Relaxed structures: F-43m AlAs(110) on R-3m RbHoSe2(10-11)

6 cells of AlAs(110) on 4 of RbHoSe2(10-11), with [1-10] along [01-1-1]; the film is strained by +3.0% and −5.0% in the plane and +1.5% along its normal. The learned potential PET-MAD placed the film on the substrate, for up to three pairs of terminations. DFT then relaxed up to 6 Å on each side of the interface, with the rest of the substrate held and the rest of the film rigid, and the same atoms of each slab alone.

The interface (54 Al, 54 As, 24 Ho, 24 Rb and 48 Se atoms), relaxed in r2SCAN+rVV10:
204
Lattice="-2.0881 7.9901 0 -14.6166 -7.9901 0 0 0 53.76" pbc="T T F"
Rb -12.556 -3.032 6.993
Rb -6.292 4.958 6.993
Se -10.462 -0.687 8.014
Se -2.11 -0.687 8.014
Se -14.59 -0.622 7.975
Se -6.238 -0.622 7.975
Ho -14.63 -7.271 9.16
Ho -8.366 0.719 9.16
Ho -12.514 0.765 9.199
Ho -4.161 0.765 9.199
Se -12.544 -5.328 9.897
Se -6.28 2.662 9.897
Se -10.427 2.602 9.954
Se -2.074 2.602 9.954
Rb -14.667 -2.807 10.65
Rb -6.315 -2.807 10.65
Rb -10.389 -2.826 10.673
Rb -4.124 5.164 10.673
Se -8.341 -0.252 11.75
Se -2.077 7.738 11.75
Se -12.539 -0.259 11.758
Se -4.186 -0.259 11.758
Ho -12.529 -6.423 12.612
Ho -10.438 1.547 12.62
Ho -2.086 1.547 12.62
Ho -6.265 1.567 12.612
Se -14.617 -4.735 13.595
Se -10.441 -4.735 13.595
Se -8.352 3.255 13.595
Se -4.176 3.255 13.595
Rb -12.529 -2.183 14.425
Rb -8.352 -2.183 14.425
Rb -4.176 -2.183 14.425
Rb -2.088 5.807 14.425
Se -14.617 0.369 15.256
Se -10.441 0.369 15.256
Se -6.264 0.369 15.256
Se -2.088 0.369 15.256
Ho -14.617 -5.905 16.213
Ho -12.529 2.085 16.213
Ho -8.352 2.085 16.213
Ho -4.176 2.085 16.213
Se -12.529 -4.189 17.171
Se -8.352 -4.189 17.171
Se -6.264 3.801 17.171
Se -2.088 3.801 17.171
Rb -14.617 -1.637 18.001
Rb -10.441 -1.637 18.001
Rb -6.264 -1.637 18.001
Rb -4.176 6.353 18.001
Se -14.617 -7.075 18.831
Se -12.529 0.915 18.831
Se -8.352 0.915 18.831
Se -4.176 0.915 18.831
Ho -12.528 -5.359 19.788
Ho -10.441 2.631 19.788
Ho -6.264 2.631 19.788
Ho -2.088 2.631 19.788
Se -14.617 -3.643 20.746
Se -10.441 -3.643 20.746
Se -8.352 4.347 20.746
Se -4.176 4.347 20.746
Rb -12.529 -1.091 21.576
Rb -8.352 -1.091 21.576
Rb -4.176 -1.091 21.576
Rb -2.088 6.899 21.576
Se -12.528 -6.53 22.406
Se -10.441 1.46 22.406
Se -6.264 1.46 22.406
Se -2.088 1.46 22.406
Ho -4.178 3.154 23.285
Ho -14.568 -4.838 23.363
Ho -8.405 3.185 23.364
Ho -10.443 -4.814 23.451
Se -6.293 4.938 24.12
Se -2.022 4.866 24.224
Se -8.391 -3.076 24.391
Se -12.522 -3.113 24.463
Rb -2.045 -0.54 24.999
Rb -6.478 -0.418 25.081
Rb -14.486 -0.584 25.371
Rb -10.422 -0.407 25.459
Se -4.288 1.906 25.858
Se -14.546 -6.054 25.951
Se -8.374 2.177 26.057
Se -12.482 2.124 26.186
Ho -6.23 3.903 26.61
Ho -2.192 3.572 26.661
Ho -12.516 -4.274 27.099
Ho -8.25 -4.064 27.073
Se -4.092 5.311 27.37
Se -6.052 -2.238 27.664
Se -10.43 -2.479 27.98
Se -14.965 -3.21 28.34
Rb -3.814 -0.192 28.425
Rb -15.893 0.073 28.678
As -8.094 0.236 29.952
As -12.061 -4.983 30.093
As -13.049 -0.882 30.134
Al -6.494 -1.663 30.151
As -2.538 2.064 30.191
As -9.297 3.983 30.162
Al -11.28 -2.606 30.25
Al -1.722 4.395 30.379
As -3.65 5.99 30.356
Al -12.497 1.346 30.743
Al -7.523 2.441 30.712
Al -1.275 0.233 31.174
As -4.831 -0.927 32.039
Al -3.974 1.469 32.141
Al -9.066 0.006 32.224
Al -13.23 -5.131 32.269
As -9.914 -2.297 32.279
Al -14.193 -1.169 32.279
As -5.782 3.134 32.255
Al -5.001 5.51 32.272
Al -8.151 -4 32.391
As -15.014 -3.463 32.385
As -13.919 -7.464 32.462
As -10.901 1.662 32.484
As -6.741 -3.55 34.345
Al -5.956 -1.211 34.275
As -7.805 0.41 34.318
As -2.648 1.733 34.264
Al -1.824 4.088 34.337
As -3.671 5.743 34.341
As -11.956 -4.873 34.354
Al -11.19 -2.553 34.354
As -13.008 -0.911 34.392
Al -0.782 0.091 34.388
Al -12.292 1.401 34.435
Al -7.035 2.749 34.353
As -14.062 -7.564 36.382
Al -13.293 -5.232 36.382
Al -8.073 -3.9 36.382
As -15.106 -3.569 36.382
As -9.886 -2.237 36.382
Al -14.337 -1.237 36.382
As -4.666 -0.905 36.382
Al -9.117 0.095 36.382
Al -3.897 1.426 36.382
As -10.93 1.758 36.382
As -5.71 3.09 36.382
Al -4.941 5.421 36.382
As -11.974 -4.901 38.415
As -6.754 -3.569 38.415
Al -11.205 -2.569 38.416
Al -5.985 -1.237 38.416
As -13.018 -0.905 38.415
Al -0.764 0.095 38.416
As -7.798 0.426 38.415
Al -12.249 1.426 38.416
As -2.578 1.758 38.415
Al -7.029 2.758 38.416
Al -1.808 4.09 38.416
As -3.622 5.753 38.415
As -14.062 -7.564 40.448
Al -13.293 -5.232 40.449
Al -8.073 -3.9 40.449
As -15.106 -3.569 40.448
As -9.886 -2.237 40.448
Al -14.337 -1.237 40.449
As -4.666 -0.905 40.448
Al -9.117 0.095 40.449
Al -3.897 1.426 40.449
As -10.93 1.758 40.448
As -5.71 3.09 40.448
Al -4.941 5.421 40.449
As -12.002 -4.907 42.501
As -6.782 -3.575 42.501
Al -11.222 -2.571 42.455
Al -6.002 -1.24 42.455
As -13.046 -0.911 42.501
Al -0.782 0.092 42.455
As -7.826 0.42 42.501
Al -12.266 1.423 42.455
As -2.606 1.752 42.501
Al -7.046 2.755 42.455
Al -1.826 4.087 42.455
As -3.65 5.747 42.501
As -14.059 -7.568 44.483
As -15.103 -3.573 44.483
As -9.883 -2.242 44.483
As -4.662 -0.91 44.483
As -10.927 1.753 44.483
As -5.706 3.085 44.483
Al -13.279 -5.234 44.605
Al -8.059 -3.903 44.605
Al -14.323 -1.239 44.605
Al -9.103 0.092 44.605
Al -3.883 1.424 44.605
Al -4.927 5.419 44.605
Al -11.621 -2.672 46.106
Al -6.401 -1.341 46.106
Al -1.181 -0.009 46.106
Al -12.665 1.323 46.106
Al -7.445 2.654 46.106
Al -2.224 3.986 46.106
As -12.167 -4.951 46.772
As -6.947 -3.619 46.772
As -13.212 -0.956 46.772
As -7.991 0.376 46.772
As -2.771 1.707 46.772
As -3.815 5.702 46.772

The strained slab of F-43m AlAs(110) alone (54 Al and 54 As atoms), relaxed in r2SCAN+rVV10:
108
Lattice="-2.0881 7.9901 0 -14.6166 -7.9901 0 0 0 30.24" pbc="T T F"
As -12.158 -4.927 6.751
As -6.938 -3.595 6.751
As -13.202 -0.932 6.751
As -7.982 0.399 6.751
As -2.761 1.732 6.751
As -3.806 5.727 6.751
Al -11.604 -2.65 7.414
Al -6.384 -1.319 7.414
Al -1.164 0.013 7.415
Al -12.649 1.345 7.415
Al -7.429 2.676 7.415
Al -2.208 4.008 7.415
Al -13.271 -5.207 8.928
Al -8.051 -3.875 8.927
Al -14.315 -1.212 8.927
Al -9.095 0.12 8.927
Al -3.874 1.452 8.927
Al -4.919 5.447 8.927
As -14.053 -7.542 9.042
As -15.097 -3.546 9.042
As -9.877 -2.215 9.042
As -4.656 -0.883 9.042
As -10.921 1.78 9.042
As -5.701 3.112 9.042
As -11.995 -4.885 11.028
As -6.775 -3.553 11.028
As -13.039 -0.89 11.028
As -7.819 0.442 11.028
As -2.599 1.774 11.028
As -3.643 5.769 11.028
Al -11.214 -2.55 11.076
Al -5.994 -1.218 11.076
Al -0.774 0.113 11.076
Al -12.258 1.445 11.076
Al -7.038 2.777 11.076
Al -1.818 4.109 11.076
As -14.056 -7.542 13.085
Al -13.287 -5.21 13.086
Al -8.067 -3.878 13.086
As -15.1 -3.547 13.085
As -9.88 -2.215 13.085
Al -14.331 -1.215 13.086
As -4.66 -0.883 13.085
Al -9.111 0.117 13.086
Al -3.89 1.448 13.086
As -10.924 1.78 13.085
As -5.704 3.112 13.085
Al -4.935 5.443 13.086
As -11.968 -4.878 15.119
As -6.748 -3.547 15.119
Al -11.199 -2.547 15.119
Al -5.979 -1.215 15.119
As -13.012 -0.883 15.119
Al -0.758 0.117 15.119
As -7.792 0.448 15.119
Al -12.243 1.448 15.119
As -2.571 1.78 15.119
Al -7.023 2.78 15.119
Al -1.802 4.112 15.119
As -3.615 5.775 15.119
As -14.056 -7.542 17.152
Al -13.287 -5.21 17.153
Al -8.067 -3.878 17.153
As -15.1 -3.547 17.152
As -9.88 -2.215 17.152
Al -14.331 -1.215 17.153
As -4.66 -0.883 17.152
Al -9.111 0.117 17.153
Al -3.89 1.448 17.153
As -10.924 1.78 17.152
As -5.704 3.112 17.152
Al -4.935 5.443 17.153
As -11.996 -4.884 19.205
As -6.776 -3.553 19.205
Al -11.216 -2.549 19.159
Al -5.996 -1.218 19.159
As -13.04 -0.889 19.205
Al -0.776 0.114 19.159
As -7.82 0.442 19.205
Al -12.26 1.446 19.159
As -2.6 1.774 19.205
Al -7.04 2.777 19.159
Al -1.82 4.109 19.159
As -3.644 5.769 19.205
As -14.053 -7.546 21.186
As -15.097 -3.551 21.186
As -9.876 -2.22 21.186
As -4.656 -0.888 21.186
As -10.92 1.775 21.186
As -5.7 3.107 21.186
Al -13.273 -5.212 21.309
Al -8.053 -3.881 21.309
Al -14.317 -1.217 21.309
Al -9.097 0.114 21.309
Al -3.877 1.446 21.309
Al -4.921 5.441 21.309
Al -11.615 -2.65 22.81
Al -6.395 -1.319 22.81
Al -1.174 0.013 22.81
Al -12.659 1.345 22.81
Al -7.439 2.676 22.81
Al -2.218 4.008 22.81
As -12.161 -4.929 23.476
As -6.941 -3.597 23.476
As -13.205 -0.934 23.476
As -7.985 0.398 23.476
As -2.765 1.729 23.476
As -3.809 5.724 23.476
